Relaxed surfaces of Zn5FO11H6Mn (P3m1)

Miller indices refer to the conventional cell with roughly a = 6.2 Å, c = 7.2 Å. A slab's termination, or an adsorbate's site, needn't be the most stable one. Unless it was free, the lattice is the bulk crystal's, which may come from another functional.

A (10-11) slab (3 F, 18 H, 3 Mn, 33 O and 15 Zn atoms), relaxed in r2SCAN with the first 27 atoms held:
72
Lattice="6.3683 0 0 3.1842 8.9495 0 0 0 27.1468" pbc="T T F"
Zn 3.184 1.034 11.32
O 6.368 4.226 11.483
O 3.184 4.294 11.484
H 3.184 5.239 11.685
O 5.075 6.413 12.246
O 7.662 6.413 12.246
Zn 6.368 2.005 12.268
Mn 6.368 5.52 12.496
H 6.368 8.211 12.797
O 6.368 0.257 13.046
O 3.184 0.186 13.085
Zn 3.184 3.524 13.268
O 1.556 2.556 13.704
O 4.812 2.556 13.704
O 6.368 5.032 14.011
Zn 1.464 0.443 14.265
Zn 4.905 0.443 14.265
H 1.189 3.11 14.407
H 5.179 3.11 14.407
F 3.184 5.058 14.469
H 5.138 6.897 14.475
H 7.599 6.897 14.475
O 4.841 7.505 15.169
O 7.895 7.505 15.169
Zn 3.184 6.585 15.663
O 3.184 0.828 15.827
O 6.368 0.895 15.827
H 6.292 8.088 6.655
O 1.183 0.734 7.03
O 6.286 7.175 6.967
O 4.976 0.673 7.166
O 3.142 7.381 7.272
Mn 6.311 0.022 7.681
H 6.363 3.513 7.97
Zn 3.18 5.847 8.367
O 3.179 3.994 8.678
Zn 6.362 7.004 8.784
O 6.362 3.535 8.93
O 6.388 0.169 9.286
O 4.79 6.094 9.549
O 7.926 6.093 9.543
Zn 1.668 3.849 9.873
Zn 4.69 3.85 9.876
H 1.139 1.383 10.159
H 5.229 1.386 10.156
F 6.374 8.419 10.183
H 4.596 6.615 10.341
H 8.119 6.612 10.337
O 1.538 1.965 10.838
O 4.827 1.966 10.835
H 6.271 1.841 15.995
O 4.527 3.057 16.49
Zn 6.38 7.482 16.567
H 2.818 4.664 16.921
Mn 3.345 2.021 16.958
O 1.939 2.874 17.144
O 6.676 5.677 17.25
O 3.285 5.457 17.252
Zn 0.257 0.095 17.588
Zn 5.115 4.743 17.568
O 5.05 8.047 17.913
O 8.268 7.946 18.17
O 3.757 1.414 18.384
Zn 8.09 6.028 18.482
H 5.401 8.438 18.719
H 7.743 8.572 18.687
Zn 7.297 3.172 18.935
F 0.572 1.298 19.117
H 4.936 2.871 19.187
O 5.44 3.698 19.182
O 1.94 4.585 19.756
H 2.867 4.399 19.942

A (11-20) slab (4 F, 24 H, 4 Mn, 44 O and 20 Zn atoms), relaxed in r2SCAN:
96
Lattice="7.0482 0 0 0 11.0303 0 0 0 26.9455" pbc="T T F"
H 5.449 4.043 6.806
H 2.117 6.145 7.145
O 3.313 4.239 7.236
H 1.883 10.143 7.232
O 6.214 3.937 7.378
O 0.982 9.967 7.519
O 2.397 1.861 7.736
O 1.384 6.485 7.665
Zn 0.5 8.165 7.694
H 6.301 2.534 8.134
Mn 2.765 3.265 8.348
Zn 6.688 5.508 8.3
O 6.094 7.341 8.545
O 6.421 1.818 8.846
Zn 0.42 0.187 8.865
O 1.454 3.919 9.028
O 3.876 3.1 9.54
H 1.558 6.645 9.639
F 3.931 0.142 9.653
H 5.304 4.21 9.864
H 5.426 10.138 9.993
Zn 4.945 1.59 10.23
O 6.137 4.572 10.218
O 6.375 9.984 10.185
H 2.365 0.62 10.292
Zn 6.538 7.964 10.296
O 1.426 0.863 10.419
Zn 0.366 2.815 10.379
O 1.141 6.822 10.498
O 3.426 8.621 10.638
O 6.165 1.793 11.672
F 3.659 5.353 11.779
Zn 1.741 5.638 11.842
Zn 0.138 0.051 11.867
Zn 5.595 5.396 11.864
O 1.301 3.703 11.959
Mn 2.911 9.175 12.016
H 2.177 3.32 12.116
O 5.866 7.352 12.077
O 1.284 9.259 12.056
H 4.963 7.628 12.318
O 3.516 10.628 12.264
H 2.056 1.215 13.019
H 5.199 10.021 12.954
O 3.436 8.212 13.192
Zn 6.959 2.676 13.291
O 1.198 1.003 13.412
O 6.075 10.051 13.375
O 1.198 6.518 13.533
O 6.075 4.535 13.57
Zn 6.959 8.191 13.655
O 3.436 2.696 13.754
H 2.056 6.73 13.926
H 5.199 4.506 13.991
H 4.963 2.113 14.628
O 3.516 5.113 14.682
H 2.177 8.836 14.83
O 5.866 1.837 14.868
O 1.284 3.744 14.889
Mn 2.911 3.66 14.93
O 1.301 9.218 14.987
Zn 1.741 0.123 15.103
Zn 0.138 5.566 15.078
Zn 5.595 10.911 15.081
F 3.659 10.868 15.166
O 6.165 7.308 15.273
O 3.426 3.106 16.307
O 1.141 1.307 16.448
O 1.426 6.378 16.527
Zn 6.538 2.449 16.65
Zn 0.366 8.33 16.567
H 2.365 6.135 16.654
Zn 4.945 7.105 16.715
O 6.137 10.088 16.727
O 6.375 4.469 16.76
H 5.426 4.623 16.952
H 5.304 9.725 17.082
H 1.558 1.13 17.307
F 3.931 5.657 17.292
O 3.876 8.615 17.406
O 1.454 9.434 17.917
Zn 0.42 5.702 18.08
O 6.421 7.334 18.1
O 6.094 1.826 18.401
Mn 2.765 8.78 18.597
Zn 6.688 11.023 18.646
H 6.301 8.049 18.812
O 2.397 7.376 19.21
O 1.384 0.97 19.28
Zn 0.5 2.649 19.252
O 0.982 4.452 19.426
O 6.214 9.452 19.568
H 1.883 4.627 19.713
O 3.313 9.754 19.709
H 2.117 0.63 19.8
H 5.449 9.558 20.139

A (10-10) slab (4 F, 24 H, 4 Mn, 44 O and 20 Zn atoms), relaxed in r2SCAN with the first 42 atoms held:
96
Lattice="7.0482 0 0 0 12.7367 0 0 0 26.0938" pbc="T T F"
Zn 6.978 1.464 10.952
Zn 6.978 4.905 10.952
Zn 6.978 7.832 10.952
Zn 6.978 11.273 10.952
O 3.387 1.89 11.198
O 3.387 4.478 11.198
O 3.387 8.259 11.198
O 3.387 10.846 11.198
H 2.117 0 11.48
H 2.117 6.368 11.48
O 1.248 0 11.904
O 1.195 3.184 11.945
Mn 2.838 3.184 11.945
O 1.248 6.368 11.904
O 1.195 9.552 11.945
Mn 2.838 9.552 11.945
H 5.143 1.954 12.655
H 5.143 4.414 12.655
H 5.143 8.322 12.655
H 5.143 10.783 12.655
O 6.048 1.657 12.827
O 6.048 4.711 12.827
O 6.048 8.025 12.827
O 6.048 11.08 12.827
O 3.387 3.184 13.439
O 3.387 9.552 13.439
Zn 1.742 0 13.783
F 3.69 0 13.783
Zn 5.629 0 13.783
Zn 1.742 6.368 13.783
F 3.69 6.368 13.783
Zn 5.629 6.368 13.783
Zn 6.978 3.184 13.931
Zn 6.978 9.552 13.931
O 1.248 1.628 14.723
O 1.248 4.741 14.723
O 1.248 7.996 14.723
O 1.248 11.109 14.723
H 2.117 1.995 14.935
H 2.117 4.373 14.935
H 2.117 8.363 14.935
H 2.117 10.742 14.935
H 6.527 1.466 6.431
H 6.592 7.903 6.388
O 0.137 1.529 7.124
O 6.908 4.767 7.092
O 0.168 7.907 7.115
H 5.945 4.687 7.174
H 6.048 11.09 7.184
O 7.015 11.147 7.157
H 2.783 6.616 7.865
Zn 0.372 3.183 8.022
H 2.744 2.588 8.127
Zn 0.388 9.532 8.076
Zn 0.304 6.307 8.177
Zn 0.364 12.706 8.234
F 4.764 10.296 8.327
F 4.708 3.977 8.366
O 2.302 6.263 8.621
O 2.156 3.025 8.754
O 2.295 12.616 8.806
H 2.57 8.634 8.936
O 2.105 9.476 8.915
Zn 3.234 11.02 9.095
H 2.64 0.675 9.225
Zn 3.152 4.651 9.172
H 5.687 3.302 9.584
H 5.651 9.651 9.601
O 6.435 0.003 9.89
O 6.484 6.363 9.869
O 6.586 3.19 9.964
O 6.538 9.546 10.008
O 6.036 3.185 15.58
O 6.027 9.553 15.573
O 5.953 0.002 15.706
O 5.953 6.368 15.706
H 5.048 0.022 16.087
H 5.048 6.347 16.087
Zn 7.012 1.698 16.436
Zn 7.013 4.671 16.437
Zn 7 8.067 16.439
Zn 7.001 11.039 16.438
O 3.4 0.136 16.749
O 3.399 6.223 16.746
O 0.825 0 17.373
O 0.825 6.368 17.372
O 0.757 3.183 17.451
O 0.688 9.552 17.49
Mn 2.384 0.019 17.977
Mn 2.385 6.347 17.975
H 1.336 3.18 18.218
H 1.357 9.551 18.181
O 2.636 7.686 18.752
O 2.631 11.419 18.76
O 2.54 1.254 18.931
O 2.539 5.116 18.934

A (10-10) slab (4 F, 24 H, 4 Mn, 44 O and 20 Zn atoms), relaxed in r2SCAN with the first 42 atoms held:
96
Lattice="7.0482 0 0 0 12.7367 0 0 0 26.0938" pbc="T T F"
Zn 6.978 1.464 10.952
Zn 6.978 4.905 10.952
Zn 6.978 7.832 10.952
Zn 6.978 11.273 10.952
O 3.387 1.89 11.198
O 3.387 4.478 11.198
O 3.387 8.259 11.198
O 3.387 10.846 11.198
H 2.117 0 11.48
H 2.117 6.368 11.48
O 1.248 0 11.904
O 1.195 3.184 11.945
Mn 2.838 3.184 11.945
O 1.248 6.368 11.904
O 1.195 9.552 11.945
Mn 2.838 9.552 11.945
H 5.143 1.954 12.655
H 5.143 4.414 12.655
H 5.143 8.322 12.655
H 5.143 10.783 12.655
O 6.048 1.657 12.827
O 6.048 4.711 12.827
O 6.048 8.025 12.827
O 6.048 11.08 12.827
O 3.387 3.184 13.439
O 3.387 9.552 13.439
Zn 1.742 0 13.783
F 3.69 0 13.783
Zn 5.629 0 13.783
Zn 1.742 6.368 13.783
F 3.69 6.368 13.783
Zn 5.629 6.368 13.783
Zn 6.978 3.184 13.931
Zn 6.978 9.552 13.931
O 1.248 1.628 14.723
O 1.248 4.741 14.723
O 1.248 7.996 14.723
O 1.248 11.109 14.723
H 2.117 1.995 14.935
H 2.117 4.373 14.935
H 2.117 8.363 14.935
H 2.117 10.742 14.935
H 6.504 1.472 6.441
H 6.603 7.9 6.386
O 0.126 1.528 7.123
O 6.913 4.765 7.093
O 0.172 7.906 7.118
H 5.95 4.683 7.177
H 6.034 11.081 7.186
O 7.001 11.143 7.157
H 2.786 6.611 7.872
Zn 0.379 3.18 8.021
H 2.754 2.591 8.114
Zn 0.382 9.533 8.081
Zn 0.307 6.305 8.179
Zn 0.351 12.703 8.233
F 4.753 10.292 8.329
F 4.71 3.977 8.36
O 2.303 6.257 8.626
O 2.165 3.016 8.747
O 2.282 12.616 8.805
H 2.57 8.642 8.932
O 2.097 9.48 8.925
Zn 3.228 11.025 9.098
H 2.629 0.684 9.208
Zn 3.155 4.645 9.174
H 5.69 3.302 9.579
H 5.643 9.65 9.606
O 6.43 0.003 9.892
O 6.482 6.363 9.87
O 6.589 3.19 9.962
O 6.531 9.546 10.01
O 6.049 3.186 15.591
O 6.027 9.553 15.576
O 5.957 0.003 15.708
O 5.957 6.367 15.708
H 5.052 0.042 16.088
H 5.052 6.328 16.088
Zn 7.028 1.697 16.438
Zn 7.028 4.673 16.438
Zn 7 8.066 16.441
Zn 7 11.04 16.441
O 3.405 0.246 16.745
O 3.406 6.127 16.746
O 0.837 0 17.367
O 0.796 3.184 17.437
O 0.837 6.369 17.366
O 0.623 9.553 17.54
Mn 2.398 0.021 17.965
Mn 2.398 6.347 17.966
H 1.389 9.553 18.123
H 1.34 3.184 18.23
O 2.68 7.727 18.658
O 2.682 11.375 18.651
O 2.529 1.19 19.001
O 2.527 5.173 18.997

A (11-21) slab (4 F, 24 H, 4 Mn, 44 O and 20 Zn atoms), relaxed in r2SCAN with the first 36 atoms held:
96
Lattice="9.4991 0 0 3.095 8.9808 0 0 0 26.0737" pbc="T T F"
O 6.117 2.104 10.933
O 2.978 6.589 10.954
Zn 11.752 8.38 11.158
H 3.869 6.703 11.312
O 3.464 1.295 11.421
H 9.045 5.065 11.437
O 9.717 5.754 11.539
Mn 7.336 2.973 11.609
Zn 2.061 4.766 11.745
O 6.876 4.48 11.835
Zn 5.177 0.214 11.979
F 0.603 0.43 11.96
O 4.021 4.022 12.373
H 4.666 4.742 12.396
O 10.295 8.495 12.438
H 9.87 3.036 12.558
Zn 2.042 1.456 12.758
O 1.242 3.236 12.931
O 7.606 7.682 12.944
O 7.743 2.346 13.014
H 7.598 0.059 13.13
Zn 9.254 6.781 13.313
O 4.341 6.694 13.558
H 8.221 4.477 13.679
O 11.346 5.833 13.834
O 5.113 1.337 13.856
Zn 4.388 3.129 14.06
H 6.003 1.452 14.214
O 8.694 5.024 14.322
H 4.776 8.794 14.338
O 2.353 0.503 14.441
Mn 3.066 6.702 14.511
Zn 7.291 8.495 14.647
O 12.105 8.209 14.737
Zn 10.407 3.943 14.881
F 5.833 4.159 14.861
O 2.786 0.704 6.869
O 9.671 8.958 7.212
O 3.693 8.309 7.409
H 10.46 5.996 7.822
Zn 11.299 8.383 7.752
Mn 1.773 0.315 8.004
H 4.127 2.519 8.051
O 7.357 2.962 8.124
H 8.284 3.079 8.353
Zn 6.301 1.258 8.541
Zn 6.334 4.443 8.522
O 10.879 6.486 8.542
O 1.1 1.627 8.575
O 4.914 5.661 8.62
O 4.819 2.603 8.718
H 5.26 6.562 8.721
F 7.87 5.677 9.017
Zn 3.054 5.539 9.181
O 5.648 8.533 9.2
O 8.268 0.363 9.545
H 8.918 1.082 9.515
H 7.668 8.43 9.608
Zn 9.274 6.736 9.825
O 2.473 3.973 10.032
O 8.547 8.525 10.011
Zn 4.003 2.954 10.481
O 8.629 2.982 10.685
H 3.057 0.711 10.752
H 5.611 6.648 15.296
O 9.218 7.722 15.3
H 9.862 8.441 15.349
O 2.931 3.254 15.351
Zn 7.324 5.082 15.72
O 9.853 2.34 15.835
O 6.412 6.875 15.795
O 3.48 6.051 15.898
H 3.231 3.897 16.01
Zn 2.054 1.566 16.114
O 6.731 1.479 16.41
O 4.217 0.738 16.476
O 10.312 5.112 16.583
Zn 8.47 2.31 17.049
Zn 9.478 6.774 17.019
Mn 5.373 1.535 17.306
O 7.695 4.109 17.335
H 10.099 4.473 17.269
O 4.927 3.04 17.53
Zn 6.1 7.565 17.646
O 1.955 0.394 17.724
H 6.904 4.077 17.884
F 10.947 7.632 17.985
H 4.047 6.149 18.179
O 7.913 7.177 18.167
Zn 3.193 8.448 18.226
H 2.199 0.928 18.489
O 4.419 6.986 18.473
O 8.78 1.165 18.623
O 5.634 0.838 18.712
H 8.249 7.851 18.772
H 7.914 0.956 18.996

A (10-10) slab (8 F, 48 H, 8 Mn, 88 O and 40 Zn atoms), relaxed in r2SCAN with the first 84 atoms held:
192
Lattice="14.0964 0 0 7.0482 12.7367 0 0 0 26.0938" pbc="T T F"
Zn 7.119 1.464 10.952
Zn 14.167 1.464 10.952
Zn 7.119 4.905 10.952
Zn 14.167 4.905 10.952
Zn 7.119 7.832 10.952
Zn 14.167 7.832 10.952
Zn 7.119 11.273 10.952
Zn 14.167 11.273 10.952
O 3.661 1.89 11.198
O 10.709 1.89 11.198
O 3.661 4.478 11.198
O 10.709 4.478 11.198
O 10.709 8.259 11.198
O 17.758 8.259 11.198
O 10.709 10.846 11.198
O 17.758 10.846 11.198
H 4.931 0 11.48
H 11.979 0 11.48
H 4.931 6.368 11.48
H 11.979 6.368 11.48
O 5.8 0 11.904
O 12.848 0 11.904
Mn 4.21 3.184 11.945
O 5.853 3.184 11.945
Mn 11.258 3.184 11.945
O 12.901 3.184 11.945
O 5.8 6.368 11.904
O 12.848 6.368 11.904
O 5.853 9.552 11.945
Mn 11.258 9.552 11.945
O 12.901 9.552 11.945
Mn 18.306 9.552 11.945
H 1.906 1.954 12.655
H 8.954 1.954 12.655
H 8.954 4.414 12.655
H 16.002 4.414 12.655
H 8.954 8.322 12.655
H 16.002 8.322 12.655
H 8.954 10.783 12.655
H 16.002 10.783 12.655
O 1 1.657 12.827
O 8.048 1.657 12.827
O 8.048 4.711 12.827
O 15.096 4.711 12.827
O 8.048 8.025 12.827
O 15.096 8.025 12.827
O 8.048 11.08 12.827
O 15.096 11.08 12.827
O 3.661 3.184 13.439
O 10.709 3.184 13.439
O 10.709 9.552 13.439
O 17.758 9.552 13.439
Zn 1.42 0 13.783
F 3.358 0 13.783
Zn 5.306 0 13.783
Zn 8.468 0 13.783
F 10.406 0 13.783
Zn 12.354 0 13.783
Zn 5.306 6.368 13.783
Zn 8.468 6.368 13.783
F 10.406 6.368 13.783
Zn 12.354 6.368 13.783
Zn 15.516 6.368 13.783
F 17.455 6.368 13.783
Zn 7.119 3.184 13.931
Zn 14.167 3.184 13.931
Zn 7.119 9.552 13.931
Zn 14.167 9.552 13.931
O 5.8 1.628 14.723
O 12.848 1.628 14.723
O 5.8 4.741 14.723
O 12.848 4.741 14.723
O 5.8 7.996 14.723
O 12.848 7.996 14.723
O 12.848 11.109 14.723
O 19.896 11.109 14.723
H 4.931 1.995 14.935
H 11.979 1.995 14.935
H 4.931 4.373 14.935
H 11.979 4.373 14.935
H 4.931 8.363 14.935
H 11.979 8.363 14.935
H 11.979 10.742 14.935
H 19.027 10.742 14.935
H 14.153 1.365 6.326
H 6.921 1.579 6.403
H 14.868 4.824 6.482
H 7.968 11.285 6.833
H 14.924 11.285 6.759
O 13.558 1.525 7.063
H 8.142 4.604 7.147
O 7.155 7.941 7.11
O 14.241 7.935 7.11
H 8.12 8.004 7.078
H 15.206 8.008 7.146
O 7.066 11.197 7.148
O 14.05 11.204 7.147
O 6.404 1.587 7.21
O 7.193 4.745 7.216
O 14.25 4.736 7.208
H 11.312 5.995 7.952
Zn 6.734 9.548 8.044
Zn 13.767 9.533 8.037
F 2.037 2.183 8.077
Zn 14.134 3.044 8.111
Zn 6.467 3.251 8.147
Zn 6.8 6.383 8.192
Zn 13.84 6.356 8.163
H 11.391 10.171 8.23
H 18.46 10.228 8.241
Zn 20.616 12.72 8.232
H 4.286 5.829 8.253
Zn 13.574 12.71 8.273
F 9.416 2.758 8.448
F 9.415 8.743 8.369
F 16.463 8.78 8.367
O 11.843 6.422 8.632
O 4.616 3.375 8.703
O 4.836 6.464 8.724
O 4.577 0.055 8.829
O 11.629 0.119 8.775
Zn 3.674 1.7 8.842
O 11.99 9.658 8.782
O 19.05 9.692 8.782
Zn 10.973 1.877 8.988
O 12.323 3.237 9.002
H 11.924 4.114 9.016
Zn 18.025 8.077 9.126
Zn 10.97 8.038 9.152
H 4.375 4.003 9.394
H 11.258 12.106 9.399
H 18.293 12.195 9.362
H 8.344 3.097 9.517
H 8.456 9.422 9.622
H 15.496 9.435 9.616
O 0.515 0.006 9.844
O 7.593 0.001 9.855
O 7.67 6.371 9.899
O 14.673 6.372 9.881
O 7.453 3.176 9.963
H 15.751 3.194 9.984
O 7.555 9.544 9.991
O 14.593 9.547 9.985
O 14.796 3.198 10.121
O 8.072 3.183 15.57
O 15.122 3.183 15.57
O 8.059 9.552 15.58
O 15.108 9.552 15.58
O 8.144 6.368 15.706
O 15.193 6.369 15.706
O 8.144 12.734 15.706
O 15.192 12.735 15.705
H 9.05 6.396 16.085
H 16.098 6.394 16.086
H 9.05 12.707 16.086
H 16.098 12.707 16.085
Zn 7.099 1.698 16.44
Zn 14.149 1.698 16.44
Zn 7.101 4.67 16.439
Zn 14.15 4.67 16.439
Zn 7.082 8.066 16.437
Zn 14.131 8.066 16.436
Zn 7.083 11.039 16.436
Zn 14.131 11.039 16.437
O 3.65 6.531 16.745
O 10.698 6.552 16.741
O 17.746 12.546 16.741
O 10.698 12.557 16.745
O 6.223 0 17.37
O 13.269 0 17.368
O 6.223 6.37 17.371
O 13.269 6.369 17.369
O 6.284 9.554 17.448
O 13.333 9.553 17.448
O 6.377 3.185 17.5
O 13.44 3.185 17.51
Mn 4.664 6.39 17.973
Mn 11.709 6.391 17.969
Mn 11.711 12.713 17.972
Mn 18.757 12.713 17.968
H 5.693 3.187 18.177
H 12.737 3.187 18.167
H 5.717 9.556 18.224
H 12.765 9.554 18.224
O 4.4 1.328 18.723
O 11.441 1.334 18.708
O 4.408 5.043 18.735
O 11.444 5.036 18.713
O 4.513 7.611 18.946
O 11.563 7.601 18.955
O 11.566 11.499 18.954
O 18.614 11.506 18.959

A (10-10) slab (8 F, 48 H, 8 Mn, 88 O and 40 Zn atoms), relaxed in r2SCAN with the first 84 atoms held:
192
Lattice="14.0964 0 0 7.0482 12.7367 0 0 0 26.0938" pbc="T T F"
Zn 7.119 1.464 10.952
Zn 14.167 1.464 10.952
Zn 7.119 4.905 10.952
Zn 14.167 4.905 10.952
Zn 7.119 7.832 10.952
Zn 14.167 7.832 10.952
Zn 7.119 11.273 10.952
Zn 14.167 11.273 10.952
O 3.661 1.89 11.198
O 10.709 1.89 11.198
O 3.661 4.478 11.198
O 10.709 4.478 11.198
O 10.709 8.259 11.198
O 17.758 8.259 11.198
O 10.709 10.846 11.198
O 17.758 10.846 11.198
H 4.931 0 11.48
H 11.979 0 11.48
H 4.931 6.368 11.48
H 11.979 6.368 11.48
O 5.8 0 11.904
O 12.848 0 11.904
Mn 4.21 3.184 11.945
O 5.853 3.184 11.945
Mn 11.258 3.184 11.945
O 12.901 3.184 11.945
O 5.8 6.368 11.904
O 12.848 6.368 11.904
O 5.853 9.552 11.945
Mn 11.258 9.552 11.945
O 12.901 9.552 11.945
Mn 18.306 9.552 11.945
H 1.906 1.954 12.655
H 8.954 1.954 12.655
H 8.954 4.414 12.655
H 16.002 4.414 12.655
H 8.954 8.322 12.655
H 16.002 8.322 12.655
H 8.954 10.783 12.655
H 16.002 10.783 12.655
O 1 1.657 12.827
O 8.048 1.657 12.827
O 8.048 4.711 12.827
O 15.096 4.711 12.827
O 8.048 8.025 12.827
O 15.096 8.025 12.827
O 8.048 11.08 12.827
O 15.096 11.08 12.827
O 3.661 3.184 13.439
O 10.709 3.184 13.439
O 10.709 9.552 13.439
O 17.758 9.552 13.439
Zn 1.42 0 13.783
F 3.358 0 13.783
Zn 5.306 0 13.783
Zn 8.468 0 13.783
F 10.406 0 13.783
Zn 12.354 0 13.783
Zn 5.306 6.368 13.783
Zn 8.468 6.368 13.783
F 10.406 6.368 13.783
Zn 12.354 6.368 13.783
Zn 15.516 6.368 13.783
F 17.455 6.368 13.783
Zn 7.119 3.184 13.931
Zn 14.167 3.184 13.931
Zn 7.119 9.552 13.931
Zn 14.167 9.552 13.931
O 5.8 1.628 14.723
O 12.848 1.628 14.723
O 5.8 4.741 14.723
O 12.848 4.741 14.723
O 5.8 7.996 14.723
O 12.848 7.996 14.723
O 12.848 11.109 14.723
O 19.896 11.109 14.723
H 4.931 1.995 14.935
H 11.979 1.995 14.935
H 4.931 4.373 14.935
H 11.979 4.373 14.935
H 4.931 8.363 14.935
H 11.979 8.363 14.935
H 11.979 10.742 14.935
H 19.027 10.742 14.935
H 14.169 1.359 6.329
H 6.923 1.578 6.406
H 14.852 4.821 6.473
H 7.974 11.283 6.838
H 14.922 11.285 6.758
O 13.567 1.521 7.059
H 8.143 4.603 7.149
O 7.155 7.939 7.11
O 14.243 7.933 7.11
H 8.12 8 7.076
H 15.208 8.007 7.146
O 14.05 11.203 7.149
O 6.406 1.586 7.213
O 7.193 4.744 7.218
O 14.253 4.733 7.215
O 7.071 11.195 7.151
H 11.312 5.988 7.964
Zn 6.738 9.547 8.046
Zn 13.77 9.532 8.039
F 2.04 2.178 8.086
Zn 14.138 3.039 8.113
Zn 6.468 3.25 8.149
Zn 6.799 6.382 8.193
Zn 13.842 6.356 8.165
H 11.394 10.171 8.23
H 18.464 10.227 8.24
Zn 20.617 12.718 8.232
H 4.285 5.83 8.256
Zn 13.575 12.709 8.275
F 9.418 2.754 8.45
F 9.417 8.743 8.369
F 16.464 8.781 8.367
O 11.846 6.423 8.637
O 4.619 3.373 8.708
O 4.836 6.464 8.726
O 4.58 0.054 8.837
O 11.631 0.113 8.775
O 11.992 9.658 8.783
O 19.053 9.692 8.782
Zn 3.676 1.699 8.858
Zn 10.971 1.87 8.994
O 12.326 3.225 9.001
H 11.929 4.103 9.02
Zn 18.026 8.078 9.128
Zn 10.971 8.039 9.153
H 4.377 4.004 9.397
H 11.261 12.102 9.403
H 18.297 12.187 9.361
H 8.347 3.096 9.519
H 8.459 9.423 9.624
H 15.498 9.435 9.617
O 0.516 0.006 9.846
O 7.596 0.001 9.857
O 7.67 6.371 9.9
O 14.675 6.372 9.883
O 7.457 3.176 9.965
H 15.754 3.196 9.988
O 7.558 9.544 9.993
O 14.595 9.546 9.987
O 14.798 3.199 10.125
O 8.07 3.183 15.575
O 15.118 3.183 15.575
O 8.046 9.552 15.593
O 15.094 9.552 15.593
O 8.14 6.369 15.708
O 15.188 6.37 15.709
O 8.139 12.734 15.708
O 15.188 12.735 15.708
H 9.045 6.413 16.087
H 16.093 6.414 16.088
H 9.044 12.692 16.088
H 16.093 12.692 16.087
Zn 7.098 1.697 16.442
Zn 14.146 1.697 16.441
Zn 7.099 4.671 16.442
Zn 14.147 4.671 16.441
Zn 7.065 8.065 16.438
Zn 14.113 8.064 16.438
Zn 7.065 11.04 16.438
Zn 14.113 11.04 16.438
O 10.693 6.645 16.741
O 17.742 6.645 16.742
O 10.693 12.469 16.743
O 17.741 12.463 16.742
O 6.211 0.001 17.365
O 13.258 0.001 17.365
O 6.21 6.368 17.365
O 13.258 6.367 17.364
O 6.245 9.553 17.435
O 13.294 9.552 17.436
O 6.43 3.184 17.543
O 13.479 3.184 17.544
Mn 4.648 6.394 17.961
Mn 11.695 6.392 17.96
Mn 11.697 12.712 17.962
Mn 18.744 12.712 17.961
H 5.661 3.185 18.123
H 12.707 3.185 18.119
H 5.707 9.554 18.233
H 12.755 9.552 18.232
O 4.356 1.363 18.634
O 11.4 1.366 18.626
O 4.352 5.002 18.624
O 11.399 5 18.621
O 4.525 7.548 19.014
O 11.572 7.545 19.015
O 11.572 11.552 19.009
O 18.62 11.557 19.013
